Relaxed structures: CuHg2GaSe4

One point defect at a time was put into CuHg2GaSe4: Cu vacancy; Cu-on-Ga antisite; Se vacancy. The perfect cell has 32 atoms. Its lattice was held, and the atoms relaxed.

CuHg2GaSe4 (I-42m), relaxed in r2SCAN+rVV10:
{"group": "I-42m", "cell": {"a": 5.79, "c": 11.948}, "sites": [["Cu", "2a", 0, 0, 0], ["Ga", "2b", 0, 0, 0.5], ["Hg", "4d", 0, 0.5, 0.25], ["Se", "8i", 0.2486, 0.2486, 0.1086]]}

A neutral Cu vacancy in CuHg2GaSe4 (I-42m), 32-atom cell, relaxed in r2SCAN:
{"group": "I-4m2", "cell": {"a": 8.24, "c": 23.997}, "sites": [["Cu", "2b", 0, 0, 0.5], ["Cu", "2c", 0, 0.5, 0.25], ["Cu", "2d", 0, 0.5, 0.75], ["Ga", "4e", 0, 0, 0.2496], ["Ga", "4f", 0, 0.5, 0.0034], ["Hg", "16j", 0.2409, 0.2519, 0.1226], ["Se", "8i", 0, 0.2429, 0.051], ["Se", "8i", 0, 0.2501, 0.5544], ["Se", "8i", 0, 0.2509, 0.3048], ["Se", "8i", 0, 0.2512, 0.8052]]}

A neutral Cu vacancy in CuHg2GaSe4 (I-42m), 32-atom cell, relaxed in PBEsol:
{"group": "I-4m2", "cell": {"a": 8.183, "c": 23.825}, "sites": [["Cu", "2b", 0, 0, 0.5], ["Cu", "2c", 0, 0.5, 0.25], ["Cu", "2d", 0, 0.5, 0.75], ["Ga", "4e", 0, 0, 0.2499], ["Ga", "4f", 0, 0.5, 0.0034], ["Hg", "16j", 0.2404, 0.2512, 0.1225], ["Se", "8i", 0, 0.2384, 0.0502], ["Se", "8i", 0, 0.2476, 0.5547], ["Se", "8i", 0, 0.2535, 0.8054], ["Se", "8i", 0, 0.2541, 0.3053]]}

A neutral Cu vacancy in CuHg2GaSe4 (I-42m), 32-atom cell, relaxed in r2SCAN+rVV10:
{"group": "I-4m2", "cell": {"a": 8.189, "c": 23.895}, "sites": [["Cu", "2b", 0, 0, 0.5], ["Cu", "2c", 0, 0.5, 0.25], ["Cu", "2d", 0, 0.5, 0.75], ["Ga", "4e", 0, 0, 0.2499], ["Ga", "4f", 0, 0.5, 0.0032], ["Hg", "16j", 0.2397, 0.2515, 0.1225], ["Se", "8i", 0, 0.2402, 0.0501], ["Se", "8i", 0, 0.2497, 0.5546], ["Se", "8i", 0, 0.2515, 0.8052], ["Se", "8i", 0, 0.2517, 0.3051]]}

A neutral Cu-on-Ga antisite in CuHg2GaSe4 (I-42m), 32-atom cell, spin-polarized, relaxed in r2SCAN:
{"group": "I-4m2", "cell": {"a": 8.24, "c": 23.997}, "sites": [["Cu", "2b", 0, 0, 0.5], ["Cu", "4e", 0, 0, 0.2518], ["Cu", "4f", 0, 0.5, 0.502], ["Ga", "2a", 0, 0, 0], ["Ga", "2c", 0, 0.5, 0.25], ["Ga", "2d", 0, 0.5, 0.75], ["Hg", "16j", 0.2409, 0.2536, 0.6236], ["Se", "8i", 0, 0.2471, 0.8036], ["Se", "8i", 0, 0.2486, 0.5523], ["Se", "8i", 0, 0.2503, 0.3056], ["Se", "8i", 0, 0.2514, 0.0546]]}

A neutral Cu-on-Ga antisite in CuHg2GaSe4 (I-42m), 32-atom cell, spin-polarized, relaxed in PBEsol:
{"group": "I-4m2", "cell": {"a": 8.183, "c": 23.825}, "sites": [["Cu", "2b", 0, 0, 0.5], ["Cu", "4e", 0, 0, 0.2515], ["Cu", "4f", 0, 0.5, 0.502], ["Ga", "2a", 0, 0, 0], ["Ga", "2c", 0, 0.5, 0.25], ["Ga", "2d", 0, 0.5, 0.75], ["Hg", "16j", 0.2414, 0.2532, 0.6235], ["Se", "8i", 0, 0.2448, 0.8042], ["Se", "8i", 0, 0.2474, 0.3058], ["Se", "8i", 0, 0.2486, 0.5519], ["Se", "8i", 0, 0.2544, 0.0546]]}

A neutral Cu-on-Ga antisite in CuHg2GaSe4 (I-42m), 32-atom cell, spin-polarized, relaxed in r2SCAN+rVV10:
{"group": "I-4m2", "cell": {"a": 8.189, "c": 23.895}, "sites": [["Cu", "2b", 0, 0, 0.5], ["Cu", "4e", 0, 0, 0.2521], ["Cu", "4f", 0, 0.5, 0.5018], ["Ga", "2a", 0, 0, 0], ["Ga", "2c", 0, 0.5, 0.25], ["Ga", "2d", 0, 0.5, 0.75], ["Hg", "16j", 0.2406, 0.254, 0.6236], ["Se", "8i", 0, 0.2464, 0.8036], ["Se", "8i", 0, 0.2487, 0.5522], ["Se", "8i", 0, 0.2501, 0.3058], ["Se", "8i", 0, 0.2519, 0.0547]]}

A neutral Se vacancy in CuHg2GaSe4 (I-42m), 32-atom cell, relaxed in r2SCAN:
31
Lattice="-5.8269 -5.8269 0 -5.8269 5.8269 0 -5.8269 0 -11.9983" pbc="T T T"
Se -7.268 1.441 -10.801
Se -10.215 -1.439 -10.685
Se -13.098 1.444 -10.666
Se -10.199 4.372 -10.611
Hg -11.697 -2.959 -9.062
Hg -8.694 0.043 -9.062
Hg -14.493 -0.012 -8.952
Hg -11.642 2.839 -8.952
Se -10.194 -4.331 -7.234
Se -13.065 -1.511 -7.226
Se -7.323 -1.46 -7.234
Se -10.143 1.411 -7.226
Ga -5.47 -0.357 -6.235
Cu -9.064 3.237 -6.139
Ga -11.607 -0.046 -5.857
Cu -8.798 -2.856 -5.787
Se -7.28 -4.373 -4.631
Se -4.395 -1.431 -4.451
Se -10.216 -1.437 -4.449
Hg -8.318 0.541 -3.506
Hg -6.368 2.491 -3.506
Hg -5.946 -3.036 -2.717
Hg -2.791 0.119 -2.717
Se -7.395 -1.34 -1.358
Se -4.487 1.568 -1.358
Se -10.063 1.357 -1.332
Se -7.184 4.236 -1.332
Ga -8.791 -2.862 -0.062
Cu -11.597 -0.057 -0.061
Cu -5.83 0.004 -0.07
Ga -2.928 -2.899 -0.005

A neutral Se vacancy in CuHg2GaSe4 (I-42m), 32-atom cell, relaxed in PBEsol:
31
Lattice="-5.7864 -5.7864 0 -5.7864 5.7864 0 -5.7864 0 -11.9126" pbc="T T T"
Se -7.171 1.384 -10.744
Se -10.134 -1.439 -10.629
Se -10.137 4.35 -10.559
Se -13.001 1.428 -10.537
Hg -11.571 -2.967 -8.99
Hg -8.606 -0.002 -8.99
Hg -14.476 0.003 -8.838
Hg -11.576 2.904 -8.838
Se -12.986 -1.5 -7.21
Se -10.073 1.414 -7.21
Se -10.16 -4.283 -7.131
Se -7.29 -1.412 -7.131
Cu -9.033 3.247 -6.178
Cu -8.766 -2.807 -5.813
Ga -11.547 -0.026 -5.827
Ga -5.769 -0.017 -5.811
Se -7.266 -4.307 -4.61
Se -4.364 -1.423 -4.463
Se -10.141 -1.432 -4.417
Hg -8.177 0.41 -3.456
Hg -6.196 2.39 -3.456
Hg -5.833 -2.994 -2.777
Hg -2.793 0.047 -2.777
Se -9.953 1.304 -1.402
Se -7.09 4.167 -1.402
Se -7.28 -1.344 -1.344
Se -4.442 1.494 -1.344
Ga -8.705 -2.868 -0.061
Cu -11.496 -0.077 -0.126
Cu -5.802 0.015 -0.014
Ga -8.661 2.875 -0.03

A neutral Se vacancy in CuHg2GaSe4 (I-42m), 32-atom cell, relaxed in r2SCAN+rVV10:
31
Lattice="-5.7904 -5.7904 0 -5.7904 5.7904 0 -5.7904 0 -11.9476" pbc="T T T"
Se -7.224 1.434 -10.782
Se -10.156 -1.425 -10.655
Se -13.011 1.43 -10.608
Se -10.143 4.352 -10.553
Hg -11.622 -2.95 -9.035
Hg -8.631 0.041 -9.035
Hg -14.398 -0.019 -8.89
Hg -11.562 2.817 -8.89
Se -10.132 -4.295 -7.196
Se -12.977 -1.522 -7.182
Se -7.286 -1.449 -7.196
Se -10.059 1.396 -7.182
Ga -5.458 -0.332 -6.17
Cu -8.963 3.173 -6.044
Cu -8.743 -2.837 -5.76
Ga -11.534 -0.047 -5.829
Se -7.236 -4.345 -4.606
Se -10.151 -1.43 -4.412
Se -4.365 -1.425 -4.411
Hg -8.28 0.552 -3.555
Hg -6.342 2.489 -3.555
Hg -5.913 -3.015 -2.684
Hg -2.775 0.122 -2.684
Se -7.368 -1.306 -1.374
Se -4.484 1.578 -1.374
Se -9.983 1.332 -1.345
Se -7.122 4.192 -1.345
Ga -8.752 -2.829 -0.074
Cu -11.52 -0.061 -0.076
Cu -5.8 0.009 -0.083
Ga -2.902 -2.888 -0.009
